Relaxed structures from a DFT study of gaseous SO2(OH); name: hydroxodioxosulfur

They can include metastable forms and fragments. An ion may have rearranged or come apart. Learned potentials proposed many of the starting structures.

The neutral form of SO2(OH) (1 H, 3 O and 1 S atoms, doublet), relaxed in ωB97X-D3(BJ):
5
pbc="F F F"
S -0.595 0.103 0.001
O -1.152 0.101 -1.322
O -0.21 1.311 0.688
O 0.692 -0.865 -0.059
H 1.266 -0.65 0.692

The cation of SO2(OH) (1 H, 3 O and 1 S atoms, charge +1, singlet), relaxed in ωB97X-D3(BJ):
5
pbc="F F F"
S -0.404 0.223 -0.17
O -1.267 -0.076 -1.221
O -0.393 1.265 0.761
O 0.713 -0.791 -0.051
H 1.351 -0.621 0.681

The anion of SO2(OH) (1 H, 3 O and 1 S atoms, charge -1, singlet), relaxed in ωB97X-D3(BJ):
5
pbc="F F F"
S -0.766 0.064 0.114
O -0.971 0.189 -1.341
O -0.105 1.264 0.691
O 0.539 -1.054 0.232
H 1.302 -0.463 0.304
